Relaxed crystal structures

Mg2MoO5 (I41/amd), no spin, relaxed in r2SCAN+U:
{"group": "I4_1/amd", "origin": 2, "cell": {"a": 5.726, "c": 12.895}, "sites": [["Mg", "8c", 0, 0, 0], ["Mo", "4b", 0, 0.25, 0.375], ["O", "4a", 0, 0.75, 0.125], ["O", "16h", 0, 0.0071, 0.6995]]}

CuCoO(AsO4) (C2/c), relaxed in r2SCAN+U:
{"group": "C2/c", "cell": {"a": 7.742, "b": 7.714, "c": 7.751, "beta": 126.41}, "sites": [["Cu", "4a", 0, 0, 0], ["Co", "4c", 0.25, 0.25, 0], ["As", "4e", 0, 0.3544, 0.25], ["O", "4e", 0, 0.8168, 0.25], ["O", "8f", 0.0853, 0.227, 0.1371], ["O", "8f", 0.7903, 0.4827, 0.0708]]}

MgCoO(AsO4) (C2/c), relaxed in r2SCAN+U:
{"group": "C2/c", "cell": {"a": 7.748, "b": 7.814, "c": 7.461, "beta": 124.51}, "sites": [["Mg", "4a", 0, 0, 0], ["Co", "4c", 0.25, 0.25, 0], ["As", "4e", 0, 0.3671, 0.25], ["O", "4e", 0, 0.8363, 0.25], ["O", "8f", 0.0833, 0.2354, 0.1358], ["O", "8f", 0.7958, 0.4923, 0.0754]]}

CoMnVO5 (C2/c), relaxed in r2SCAN+U:
{"group": "C2/c", "cell": {"a": 7.661, "b": 8.108, "c": 7.442, "beta": 123.92}, "sites": [["Co", "4a", 0, 0, 0], ["Mn", "4c", 0.25, 0.25, 0], ["V", "4e", 0, 0.3595, 0.25], ["O", "4e", 0, 0.8469, 0.25], ["O", "8f", 0.0888, 0.2331, 0.1301], ["O", "8f", 0.7993, 0.4844, 0.0738]]}
